Relaxed structures from a DFT study of interstitial H near the interface of Hf0.5Zr0.5O2/SiO2 on Si(001)

They can include metastable forms and reference structures, such as a clean host or a free molecule. Learned potentials proposed many of the starting structures, and made any amorphous part.

A periodic cell (H5Hf17O130Si122Zr16, net moment 1 μB), relaxed in r2SCAN:
290
Lattice="10.8885 0 0 0 10.8885 0 1.0861 -0.355 38.0228" pbc="T T T"
O 2.867 2.738 0.144
O 8.328 8.122 0.199
Si 4.045 3.864 0.288
Si 9.473 9.277 0.266
Si 1.604 1.741 0.42
Si 2.014 7.053 0.387
Si 4.113 9.393 0.422
Si 7.215 6.976 0.499
Si 7.522 1.809 0.575
Si 9.195 3.587 0.608
Si 0.251 8.155 1.548
Si 2.837 0.059 1.617
Si 8.495 0.027 1.718
Si 5.684 2.79 1.658
Si 3.041 5.468 1.728
Si 5.644 8.2 1.745
Si 8.32 5.392 1.802
Si 0.113 2.772 1.857
Si 4.281 1.385 2.981
Si 9.795 6.802 3.005
Si 1.54 9.539 3.004
Si 7.044 9.579 3.05
Si 1.571 4.164 3.077
Si 4.354 6.811 3.134
Si 9.794 1.302 3.199
Si 6.937 4.111 3.165
Si 5.638 0.033 4.389
Si 2.937 2.744 4.383
Si 8.358 2.712 4.447
Si 0.223 5.496 4.447
Si 2.921 8.195 4.392
Si 8.412 8.173 4.375
Si 5.654 5.474 4.542
Si 0.265 10.843 4.5
Si 1.614 1.378 5.797
Si 6.989 1.369 5.79
Si 4.259 4.087 5.81
Si 9.741 4.097 5.783
Si 7.066 6.843 5.813
Si 1.576 6.852 5.791
Si 4.293 9.549 5.771
Si 9.742 9.504 5.803
Si 8.367 0.002 7.123
Si 0.22 2.733 7.142
Si 5.643 2.735 7.147
Si 2.916 5.476 7.144
Si 5.668 8.196 7.147
Si 2.958 0.023 7.169
Si 8.399 5.455 7.173
Si 0.211 8.164 7.172
Si 4.319 1.385 8.535
Si 9.722 1.365 8.488
Si 1.567 4.12 8.504
Si 7.004 4.087 8.509
Si 4.3 6.814 8.504
Si 9.749 6.812 8.549
Si 1.575 9.533 8.51
Si 7.032 9.552 8.516
Si 11.06 -0.017 9.843
Si 5.697 0.03 9.882
Si 8.351 2.711 9.865
Si 2.958 2.788 9.851
Si 5.652 5.449 9.875
Si 11.101 5.446 9.899
Si 2.954 8.183 9.869
Si 8.371 8.181 9.892
Si 1.565 1.384 11.09
Si 9.686 4.087 11.212
Si 1.587 6.824 11.233
Si 6.992 6.819 11.239
Si 4.355 9.541 11.211
Si 7.03 1.363 11.303
Si 4.321 4.108 11.288
Si 9.709 9.54 11.284
Si 2.968 0.088 12.421
Si 11.062 2.658 12.452
Si 2.965 5.517 12.621
Si 8.34 5.463 12.595
Si 5.681 8.187 12.646
Si 11.111 8.176 12.598
Si 8.331 -0.036 12.715
Si 5.679 2.731 12.676
Si 1.531 4.043 13.73
Si 1.668 9.61 13.768
Si 9.785 1.327 13.95
Si 4.281 1.312 13.951
Si 9.733 6.817 13.954
Si 7.013 4.123 14.052
Si 4.252 6.925 14.061
Si 7 9.485 14.175
Si 2.625 2.517 15.086
Si 10.941 5.184 15.094
Si 0.557 0.185 15.189
Si 8.729 2.971 15.213
Si 3.275 8.773 15.245
Si 5.843 5.771 15.328
Si 5.092 10.401 15.265
Si 8.236 7.848 15.48
O 1.568 1.392 15.633
O 9.849 4.084 15.703
O 7.055 6.766 15.789
H 0.849 5.812 16.172
O 3.058 3.331 16.425
O 8.175 2.196 16.543
O 11.198 10.249 16.59
H 5.368 -0.053 16.665
O 5.084 5.426 16.73
O 2.482 8.644 16.709
O 8.905 8.11 16.966
Si 1.28 9.359 17.563
O 6.485 3.601 17.894
Si 7.849 2.739 18.033
Si 2.586 3.38 17.973
O 10.021 5.918 17.98
O 1.062 3.978 18.088
Si 5.298 4.672 18.134
Si 9.776 7.507 18.207
O 11.214 8.247 18.251
O 9.222 3.479 18.531
O 2.675 1.896 18.583
Si 10.497 4.508 18.648
O 3.821 4.212 18.655
O 1.97 10.256 18.719
O 7.403 1.541 18.995
O 5.912 5.612 19.304
Si 2.079 0.758 19.55
O 8.983 7.724 19.636
O 0.579 1.275 19.922
O 6.648 10.088 19.973
O 10.728 4.789 20.216
Si 7.52 0.556 20.259
O 9.122 0.275 20.398
Si 6.36 5.227 20.814
O 2.955 0.58 20.89
Si 10.37 1.04 21.057
O 7.811 4.586 21.084
Si 9.18 8.012 21.227
Hf 5.97 8.82 21.306
O 5.28 4.173 21.451
O 6.337 6.685 21.536
O 10.36 8.981 21.544
O 7.093 1.201 21.666
O 3.227 5.753 21.67
Zr 9.713 4.486 21.827
O 10.013 2.428 21.889
O 4.116 8.234 21.889
O 7.837 8.599 22.044
O 2.834 3.13 22.145
O 9.326 6.627 22.119
Si 3.865 4.353 22.172
O 1.514 7.684 22.153
O 10.984 0.29 22.362
Si 2.984 7.184 22.373
O 5.399 10.27 22.584
Hf 3.172 1.048 22.807
Zr 0.665 9.236 23.125
O 11.295 4.822 23.15
O 2.554 9.97 23.282
Zr 7.564 6.657 23.371
Hf 6.582 0.848 23.553
O 4.93 1.966 23.566
O 1.592 1.813 23.757
O 3.828 4.567 23.839
O 6.46 5.034 23.929
Hf 10.424 1.555 23.965
O 8.407 1.96 24.024
O 8.847 4.867 23.963
O 3.293 7.184 24.049
O 5.822 7.591 24.086
Zr 4.408 9.205 24.148
Hf 1.828 3.825 24.181
O 11.434 7.852 24.7
Zr 10.423 6.023 24.767
O 10.618 10.654 24.798
O 8.671 7.444 24.873
O 6.278 10.141 24.908
O 3.755 0.314 25.023
Hf 4.924 5.9 24.961
Zr 7.484 3.584 25.071
O 10.974 3.106 25.268
O 1.385 5.499 25.477
O 6.575 1.689 25.576
Zr 4.479 2.166 25.776
O 2.664 3.093 25.934
O 5.595 4.108 26.075
Hf 2.115 7.358 26.057
O 3.7 8.765 26.057
O 6.512 6.508 26.459
O 3.745 6.095 26.553
O 8.653 9.763 26.641
O 9.829 6.064 26.679
Zr 6.798 -0.204 26.794
Hf 10.558 10.499 26.848
O 1.457 0.833 26.935
H 6.019 7.252 26.87
Hf 8.414 7.665 26.891
O 1.251 9.149 26.927
Zr 3.068 10.538 26.943
O 8.005 3.823 26.956
O 9.94 1.526 27.105
Hf 0.93 2.773 27.173
O 4.849 0.765 27.428
O 6.49 8.813 27.64
Zr 6.464 4.861 28.013
O 1.851 6.878 28.09
O 7.337 1.158 28.245
O 9.97 7.954 28.169
O 10.404 3.968 28.262
O 2.248 3.79 28.38
Hf 8.902 2.546 28.465
O 4.883 3.668 28.616
Zr 3.339 5.507 28.556
O 8.028 6.195 28.572
Hf 9.965 5.888 28.857
O 5.214 6.432 28.902
O 2.81 9.678 28.934
O 10.635 10.364 28.952
Zr 0.864 8.549 29.063
Zr 5.627 1.815 29.28
O 0.911 1.908 29.452
O 7.309 3.494 29.474
Hf 5.776 8.363 29.508
O 5.432 10.482 29.815
O 3.711 1.473 29.915
O 11.094 6.965 30.224
Hf 2.382 2.981 30.259
O 9.26 1.906 30.357
O 2.885 5.143 30.447
O 7.397 8.204 30.472
Hf 3.574 10.353 30.603
Zr 10.908 0.519 30.677
O 9.566 4.698 30.812
O 4.401 8.461 30.991
O 0.979 9.391 30.987
O 5.868 2.487 31.331
Zr 7.935 3.256 31.502
O 1.999 0.876 31.695
O 1.071 3.693 31.727
Si 10.6 4.521 32.034
Si 7.737 8.424 32.037
O 3.538 3.389 32.115
O 7.084 4.969 32.153
Hf 11.196 7.882 32.23
O 9.201 7.873 32.295
O 9.902 0.129 32.393
O 2.411 7.231 32.372
O 7.489 9.976 32.396
Si 4.854 2.611 32.603
Zr 2.536 5.191 32.56
O 7.822 1.726 32.747
O 11.243 5.83 32.714
O 3.239 9.855 32.8
O 6.529 7.621 32.868
Si 8.425 0.261 33.031
O 4.286 1.142 33.017
Si 2.778 0.494 33.093
O 9.778 3.613 33.144
O 4.751 5.972 33.052
Hf 4.076 7.974 33.064
Si 6.398 5.967 33.191
O 5.45 3.348 33.933
O 11.215 8.738 34.023
O 1.941 0.793 34.406
O 2.45 5.223 34.524
O 7.211 5.845 34.598
O 8.265 0.075 34.651
Si 10 3.456 34.806
O 3.43 7.639 34.922
O 11.524 2.902 35.149
O 8.807 2.525 35.337
O 9.273 7.484 35.332
O 3.496 2.567 35.417
O 9.659 4.929 35.366
Si 1.969 1.973 35.529
Si 5.123 2.825 35.461
Si 2.454 6.48 35.546
Si 10.768 8.16 35.453
O 6.211 1.599 35.607
Si 8.508 6.074 35.563
Si 7.822 1.266 35.651
O 11.834 7.003 35.831
O 5.45 3.83 36.706
O 10.817 9.246 36.692
O 1.876 1.288 36.995
O 2.879 5.902 37.006
O 7.886 6.004 37.063
O 8.165 0.81 37.152
H 5.846 9.608 37.232
H 10.764 3.653 37.3
O 4.116 7.902 37.971

A periodic cell (H5Hf17O130Si122Zr16, charge -1), relaxed in r2SCAN:
290
Lattice="10.8885 0 0 0 10.8885 0 1.0861 -0.355 38.0228" pbc="T T T"
O 2.866 2.725 0.175
O 8.323 8.109 0.234
Si 4.044 3.853 0.289
Si 9.473 9.259 0.267
Si 1.605 1.723 0.43
Si 2.013 7.03 0.384
Si 4.113 9.373 0.417
Si 7.217 6.955 0.516
Si 7.527 1.794 0.569
Si 9.201 3.577 0.608
Si 0.257 8.142 1.547
Si 2.844 0.044 1.618
Si 8.503 0.019 1.718
Si 5.692 2.782 1.654
Si 3.047 5.458 1.733
Si 5.645 8.189 1.748
Si 8.331 5.377 1.815
Si 0.116 2.762 1.863
Si 4.289 1.377 2.976
Si 9.803 6.794 3.007
Si 1.544 9.528 3.003
Si 7.048 9.574 3.047
Si 1.575 4.157 3.078
Si 4.356 6.805 3.138
Si 9.796 1.295 3.202
Si 6.941 4.1 3.168
Si 5.646 0.029 4.387
Si 2.945 2.738 4.379
Si 8.363 2.707 4.45
Si 0.233 5.492 4.449
Si 2.926 8.192 4.394
Si 8.418 8.17 4.372
Si 5.662 5.47 4.541
Si 0.273 10.838 4.498
Si 1.622 1.376 5.793
Si 6.994 1.366 5.79
Si 4.265 4.085 5.806
Si 9.748 4.096 5.781
Si 7.073 6.842 5.81
Si 1.583 6.85 5.792
Si 4.3 9.549 5.768
Si 9.748 9.503 5.8
Si 8.377 0.003 7.12
Si 0.23 2.735 7.137
Si 5.651 2.737 7.144
Si 2.926 5.478 7.141
Si 5.677 8.199 7.143
Si 2.967 0.026 7.165
Si 8.409 5.458 7.169
Si 0.219 8.167 7.17
Si 4.328 1.391 8.53
Si 9.731 1.37 8.482
Si 1.575 4.124 8.499
Si 7.013 4.093 8.503
Si 4.309 6.819 8.498
Si 9.757 6.817 8.545
Si 1.583 9.539 8.504
Si 7.041 9.556 8.511
Si 11.072 -0.008 9.837
Si 2.97 2.797 9.845
Si 5.708 0.038 9.875
Si 8.362 2.719 9.857
Si 5.663 5.458 9.868
Si 11.112 5.455 9.893
Si 2.965 8.193 9.861
Si 8.382 8.189 9.886
Si 1.576 1.395 11.083
Si 9.695 4.098 11.204
Si 1.599 6.836 11.225
Si 7.001 6.831 11.231
Si 4.364 9.552 11.204
Si 7.04 1.375 11.294
Si 4.331 4.121 11.281
Si 9.72 9.552 11.274
Si 2.98 0.102 12.415
Si 11.075 2.673 12.442
Si 2.981 5.535 12.614
Si 8.351 5.477 12.583
Si 5.691 8.202 12.637
Si 11.125 8.191 12.587
Si 8.344 -0.021 12.703
Si 5.693 2.747 12.667
Si 1.543 4.063 13.716
Si 1.679 9.626 13.761
Si 4.293 1.333 13.942
Si 9.797 1.345 13.937
Si 9.744 6.835 13.936
Si 7.022 4.144 14.041
Si 4.264 6.946 14.057
Si 7.012 9.502 14.159
Si 2.638 2.543 15.076
Si 10.955 5.21 15.079
Si 0.567 0.205 15.178
Si 8.741 2.992 15.195
Si 3.291 8.802 15.242
Si 5.855 5.792 15.324
Si 5.111 10.424 15.253
Si 8.253 7.87 15.463
O 1.58 1.414 15.605
O 9.861 4.108 15.671
O 7.074 6.786 15.769
H 0.862 5.844 16.152
O 3.062 3.359 16.41
O 8.19 2.216 16.516
O 11.215 10.278 16.579
H 5.393 -0.03 16.651
O 5.091 5.454 16.717
O 2.51 8.695 16.707
O 8.932 8.151 16.931
Si 1.3 9.401 17.565
O 6.478 3.607 17.841
Si 7.856 2.768 18.008
Si 2.581 3.42 17.961
O 1.06 4.029 18.046
O 10.022 5.961 17.958
Si 5.31 4.691 18.125
Si 9.792 7.552 18.191
O 11.242 8.271 18.22
O 9.221 3.527 18.486
O 2.643 1.936 18.566
O 3.824 4.242 18.632
Si 10.498 4.551 18.637
O 1.972 10.305 18.718
O 7.425 1.558 18.95
O 5.947 5.621 19.275
Si 2.053 0.812 19.558
O 9.002 7.815 19.599
O 11.431 1.306 19.906
O 6.639 10.144 19.968
O 10.746 4.818 20.194
Si 7.5 0.618 20.257
O 9.097 0.324 20.43
Si 6.388 5.28 20.807
O 2.923 0.666 20.896
Si 10.354 1.09 21.073
O 7.836 4.626 21.06
Si 9.206 8.088 21.198
Hf 5.989 8.889 21.331
O 5.286 4.248 21.438
O 6.375 6.767 21.465
O 10.404 9.036 21.517
O 7.044 1.321 21.617
O 3.261 5.844 21.644
Zr 9.742 4.552 21.837
O 10.015 2.489 21.886
O 4.125 8.32 21.889
O 9.336 6.681 22.041
O 7.877 8.684 22.024
O 2.837 3.244 22.171
Si 3.891 4.455 22.201
O 1.545 7.765 22.155
O 10.974 0.347 22.374
Si 3.011 7.254 22.379
O 5.357 10.385 22.536
Hf 3.147 1.156 22.819
Zr 0.675 9.291 23.137
O 11.321 4.873 23.163
Zr 7.61 6.741 23.342
O 2.562 10.065 23.327
Hf 6.504 0.999 23.52
O 4.843 2.05 23.541
O 1.566 1.908 23.744
O 3.839 4.719 23.845
O 6.468 5.127 23.817
O 8.868 4.913 23.915
Hf 10.416 1.627 23.981
O 8.392 2.041 24.009
O 5.86 7.706 23.997
O 3.322 7.275 24.055
Zr 4.414 9.297 24.116
Hf 1.885 3.897 24.204
O 11.482 7.874 24.693
O 10.663 -0.173 24.792
Zr 10.415 6.04 24.813
O 8.783 7.468 24.798
O 6.149 10.312 24.811
Zr 7.484 3.681 25.019
Hf 5.035 6.029 24.995
O 3.684 0.453 25.196
O 10.989 3.171 25.287
O 6.513 1.802 25.527
O 1.411 5.532 25.516
H 7.043 8.672 25.829
O 2.713 3.096 25.929
O 5.573 4.14 25.899
Hf 2.147 7.376 26.018
O 3.748 8.789 26.048
Zr 4.586 2.282 26.091
O 6.678 6.293 26.367
O 3.767 6.094 26.566
O 9.772 5.992 26.677
O 8.752 9.805 26.692
Zr 6.829 10.41 26.719
Hf 8.233 7.639 26.84
Hf 10.594 10.517 26.837
O 7.979 3.729 26.942
O 1.277 9.143 26.926
O 1.532 0.859 27.011
Zr 3.056 10.468 26.98
O 9.996 1.541 27.075
Hf 0.922 2.784 27.169
O 4.833 0.628 27.473
Zr 6.454 4.851 27.875
O 6.604 8.805 27.947
O 5.011 3.214 28.124
O 1.834 6.894 28.089
O 7.365 1.011 28.194
O 9.925 7.893 28.18
O 10.383 3.922 28.28
Hf 8.845 2.465 28.427
O 2.295 3.744 28.397
Zr 3.235 5.536 28.532
O 7.955 6.097 28.617
Hf 9.891 5.856 28.829
O 10.628 10.359 28.943
O 5.158 6.254 28.953
O 2.785 9.634 28.98
Zr 11.655 8.511 29.072
Zr 5.698 1.629 29.279
O 0.896 1.885 29.498
O 7.249 3.397 29.463
Hf 5.777 8.16 29.598
O 3.728 1.427 29.94
O 5.442 10.4 29.913
O 11.057 6.901 30.24
O 9.221 1.856 30.345
Hf 2.384 2.911 30.285
O 2.94 5.056 30.46
O 7.368 8.003 30.61
Hf 3.587 10.304 30.624
Zr 10.872 0.494 30.68
O 9.514 4.64 30.842
O 4.371 8.384 31.043
O 11.756 9.343 31.007
O 5.816 2.482 31.329
Zr 7.885 3.23 31.463
O 1.988 0.825 31.715
O 1.049 3.663 31.723
Si 10.567 4.466 32.042
Si 7.71 8.353 32.14
O 3.479 3.316 32.19
O 7.063 4.943 32.188
Hf 11.159 7.822 32.236
O 9.88 0.125 32.422
O 2.376 7.18 32.392
O 9.174 7.816 32.422
O 7.477 9.925 32.411
Si 4.83 2.562 32.616
Zr 2.497 5.141 32.555
O 7.772 1.695 32.734
O 11.212 5.771 32.734
O 3.219 9.805 32.833
Si 8.393 0.241 33.026
O 4.285 1.087 33.049
O 6.492 7.59 33.003
Si 2.769 0.448 33.106
O 4.724 5.919 33.09
Hf 4.046 7.922 33.087
O 9.779 3.552 33.172
Si 6.369 5.916 33.242
O 5.437 3.304 33.947
O 11.225 8.676 34.046
O 1.938 0.755 34.428
O 2.416 5.173 34.537
O 7.194 5.766 34.648
O 8.228 0.053 34.653
Si 9.991 3.414 34.818
O 3.394 7.595 34.957
O 11.51 2.856 35.189
O 8.794 2.495 35.368
O 9.658 4.885 35.396
O 9.257 7.44 35.372
Si 1.961 1.936 35.542
O 3.485 2.536 35.454
Si 5.11 2.798 35.47
Si 10.76 8.108 35.464
Si 8.5 6.023 35.584
Si 2.425 6.426 35.555
Si 7.805 1.237 35.659
O 6.195 1.576 35.653
O 11.81 6.948 35.885
O 5.436 3.816 36.713
O 10.808 9.214 36.697
O 1.874 1.253 37.017
O 2.871 5.858 37.023
O 7.889 5.963 37.096
O 8.16 0.773 37.163
H 5.846 9.587 37.229
H 10.785 3.66 37.313
O 4.117 7.879 37.976

A periodic cell (H5Hf17O130Si122Zr16, charge -1), relaxed in r2SCAN:
290
Lattice="10.8885 0 0 0 10.8885 0 1.0861 -0.355 38.0228" pbc="T T T"
O 2.868 2.74 0.168
O 8.325 8.124 0.226
Si 4.045 3.868 0.292
Si 9.474 9.275 0.275
Si 1.605 1.741 0.426
Si 2.017 7.051 0.385
Si 4.116 9.395 0.428
Si 7.214 6.974 0.507
Si 7.522 1.806 0.575
Si 9.196 3.586 0.612
Si 2.839 0.06 1.623
Si 0.255 8.152 1.551
Si 8.496 0.029 1.723
Si 5.687 2.792 1.66
Si 3.042 5.47 1.733
Si 8.322 5.39 1.809
Si 5.645 8.2 1.752
Si 0.113 2.771 1.864
Si 4.284 1.388 2.984
Si 9.797 6.802 3.008
Si 1.541 9.538 3.006
Si 1.571 4.165 3.08
Si 4.353 6.813 3.14
Si 7.045 9.582 3.054
Si 9.793 1.303 3.205
Si 6.938 4.111 3.169
Si 5.639 0.035 4.392
Si 2.938 2.746 4.385
Si 2.921 8.198 4.396
Si 8.414 8.174 4.377
Si 8.358 2.714 4.451
Si 0.225 5.497 4.451
Si 5.655 5.475 4.544
Si 0.267 10.843 4.501
Si 1.615 1.379 5.798
Si 6.989 1.371 5.792
Si 4.259 4.089 5.812
Si 9.741 4.099 5.786
Si 7.067 6.845 5.815
Si 1.577 6.854 5.793
Si 9.744 9.506 5.805
Si 4.293 9.551 5.773
Si 8.369 0.004 7.123
Si 0.221 2.735 7.141
Si 5.643 2.737 7.148
Si 2.917 5.479 7.145
Si 5.669 8.198 7.147
Si 2.958 0.025 7.17
Si 8.4 5.457 7.174
Si 0.212 8.166 7.173
Si 4.32 1.387 8.535
Si 9.722 1.369 8.488
Si 1.567 4.123 8.502
Si 7.004 4.09 8.509
Si 4.3 6.817 8.504
Si 9.75 6.815 8.549
Si 1.575 9.536 8.511
Si 7.034 9.555 8.514
Si 11.06 -0.015 9.842
Si 2.958 2.792 9.846
Si 5.699 0.031 9.879
Si 8.351 2.714 9.864
Si 11.102 5.448 9.896
Si 5.653 5.452 9.875
Si 2.955 8.187 9.869
Si 8.372 8.185 9.888
Si 1.565 1.389 11.086
Si 9.685 4.092 11.21
Si 1.587 6.826 11.231
Si 6.994 6.825 11.235
Si 4.359 9.543 11.211
Si 7.029 1.365 11.301
Si 4.32 4.11 11.285
Si 9.707 9.543 11.281
Si 2.972 0.095 12.413
Si 11.059 2.66 12.446
Si 2.966 5.518 12.618
Si 8.343 5.473 12.591
Si 5.683 8.187 12.647
Si 11.11 8.178 12.592
Si 8.328 -0.034 12.713
Si 5.677 2.734 12.673
Si 1.527 4.045 13.722
Si 1.671 9.615 13.751
Si 9.782 1.331 13.944
Si 4.279 1.317 13.952
Si 7.011 4.133 14.038
Si 9.734 6.825 13.955
Si 4.255 6.92 14.06
Si 6.999 9.486 14.176
Si 2.617 2.522 15.084
Si 10.942 5.19 15.091
Si 0.554 0.181 15.175
Si 8.721 2.98 15.198
Si 3.272 8.77 15.23
Si 5.843 5.767 15.337
Si 5.088 10.401 15.262
Si 8.239 7.853 15.489
O 1.563 1.39 15.618
O 9.846 4.088 15.68
O 7.057 6.767 15.774
H 0.855 5.813 16.166
O 3.038 3.35 16.413
O 8.141 2.216 16.514
O 11.189 10.228 16.558
H 5.364 -0.055 16.662
O 5.101 5.414 16.739
O 2.466 8.622 16.677
O 8.899 8.111 16.971
Si 1.275 9.346 17.541
O 6.462 3.58 17.93
Si 7.837 2.728 18.026
Si 2.57 3.39 17.968
O 10.011 5.915 17.959
O 1.046 3.987 18.074
Si 5.293 4.674 18.161
Si 9.771 7.502 18.219
O 11.214 8.238 18.231
O 9.21 3.476 18.498
O 2.654 1.899 18.551
O 3.804 4.217 18.646
Si 10.48 4.509 18.646
O 1.977 10.261 18.663
O 7.438 1.485 18.94
O 5.896 5.619 19.323
Si 2.064 0.752 19.517
O 8.998 7.717 19.643
O 11.444 1.24 19.877
O 6.631 10.064 19.941
Si 7.522 0.512 20.222
O 10.695 4.782 20.209
O 9.121 0.22 20.388
O 2.942 0.573 20.845
Si 6.321 5.23 20.846
Si 10.368 0.999 21.039
O 7.777 4.575 21.064
Si 9.172 8.001 21.248
O 4.057 8.17 21.302
Hf 5.895 8.848 21.308
O 5.257 4.144 21.448
O 7.08 1.198 21.603
O 3.19 5.715 21.59
O 6.285 6.666 21.6
O 10.358 8.956 21.582
O 9.994 2.394 21.844
Zr 9.665 4.453 21.817
O 7.816 8.565 22.028
O 2.798 3.118 22.121
Si 3.824 4.345 22.142
O 9.321 6.6 22.119
O 1.571 7.709 22.102
Si 3.076 7.229 22.18
O 11.014 0.271 22.338
O 5.304 10.28 22.583
Hf 3.175 0.982 22.77
O 11.248 4.776 23.12
Zr 0.746 9.206 23.114
O 2.617 9.972 23.309
Zr 7.555 6.695 23.379
Hf 6.588 0.89 23.499
O 4.882 1.967 23.539
O 1.6 1.781 23.739
O 3.8 4.559 23.816
O 3.51 7.223 23.802
Hf 10.427 1.53 23.942
O 8.815 4.861 23.947
O 6.424 5.075 23.931
O 8.398 1.994 23.989
Hf 1.805 3.799 24.125
O 5.914 7.674 24.185
Zr 4.585 9.324 24.425
Zr 10.398 6.008 24.726
O 11.435 7.83 24.674
O 10.636 -0.227 24.809
O 6.518 10.202 24.8
Hf 4.871 5.965 24.904
O 8.702 7.43 24.879
O 3.761 0.375 25.115
Zr 7.464 3.607 25.052
O 10.973 3.062 25.251
O 1.373 5.459 25.405
O 6.518 1.743 25.523
Zr 4.473 2.263 25.711
O 2.65 3.09 25.91
O 5.556 4.106 26.045
O 3.417 8.669 25.971
Hf 1.963 7.284 26.141
O 6.506 6.476 26.445
O 3.686 6.101 26.531
O 9.911 6.081 26.675
O 8.651 9.752 26.66
Zr 6.606 -0.226 26.77
Hf 10.52 10.491 26.846
O 7.988 3.818 26.94
H 6.061 7.243 26.87
Hf 8.423 7.7 26.889
O 1.53 0.81 26.971
O 1.17 9.11 27.008
Zr 3.112 10.418 26.978
O 9.97 1.522 27.12
Hf 0.937 2.727 27.157
O 4.739 1.062 27.412
O 6.594 8.71 27.652
Zr 6.474 4.895 27.994
O 1.758 6.796 28.146
O 7.29 1.165 28.227
O 9.935 7.935 28.227
O 10.396 3.935 28.264
Hf 8.867 2.52 28.441
O 2.257 3.744 28.384
Zr 3.342 5.473 28.548
O 4.877 3.755 28.636
O 8.045 6.15 28.571
Hf 9.988 5.867 28.841
O 5.192 6.456 28.888
O 2.8 9.634 28.969
O 10.6 10.362 28.982
Zr 11.699 8.547 29.1
Zr 5.607 1.873 29.224
O 0.904 1.89 29.492
O 7.293 3.499 29.464
Hf 5.806 8.354 29.485
O 5.406 10.454 29.667
O 3.734 1.472 29.98
Hf 2.373 2.96 30.273
O 11.057 6.958 30.274
O 9.228 1.899 30.352
O 2.872 5.134 30.448
O 7.401 8.179 30.5
Hf 3.601 10.347 30.599
Zr 10.883 0.516 30.688
O 9.561 4.679 30.832
O 4.459 8.492 31.024
O 0.942 9.391 31.021
O 5.861 2.51 31.333
Zr 7.921 3.254 31.48
O 1.993 0.869 31.713
O 1.07 3.693 31.746
O 3.528 3.393 32.139
Si 10.595 4.513 32.051
Si 7.723 8.432 32.059
O 7.095 4.978 32.166
Hf 11.177 7.873 32.24
O 9.883 0.144 32.422
O 2.413 7.235 32.368
O 9.186 7.898 32.355
O 7.461 9.99 32.393
Zr 2.528 5.193 32.55
Si 4.854 2.618 32.604
O 11.235 5.821 32.742
O 7.802 1.743 32.767
O 3.252 9.857 32.811
O 6.525 7.629 32.906
Si 8.4 0.274 33.033
O 4.29 1.151 33.037
Si 2.784 0.494 33.095
O 4.754 5.97 33.06
Hf 4.081 7.973 33.059
O 9.785 3.601 33.169
Si 6.4 5.969 33.2
O 5.447 3.354 33.943
O 11.231 8.729 34.047
O 1.954 0.789 34.42
O 2.449 5.224 34.527
O 7.213 5.84 34.614
O 8.235 0.072 34.657
Si 10.001 3.448 34.818
O 3.434 7.642 34.934
O 11.524 2.894 35.177
O 8.813 2.516 35.365
O 3.494 2.572 35.444
O 9.659 4.917 35.394
O 9.282 7.474 35.362
Si 1.972 1.969 35.536
Si 5.12 2.833 35.464
Si 2.462 6.478 35.544
Si 10.779 8.151 35.466
O 6.205 1.61 35.634
Si 8.51 6.066 35.573
Si 7.813 1.264 35.657
O 11.845 7 35.868
O 5.445 3.838 36.717
O 10.817 9.243 36.708
O 1.879 1.281 37.007
O 2.895 5.897 37.008
O 7.884 6.002 37.077
O 8.157 0.799 37.162
H 5.851 9.61 37.24
H 10.777 3.66 37.313
O 4.117 7.905 37.984
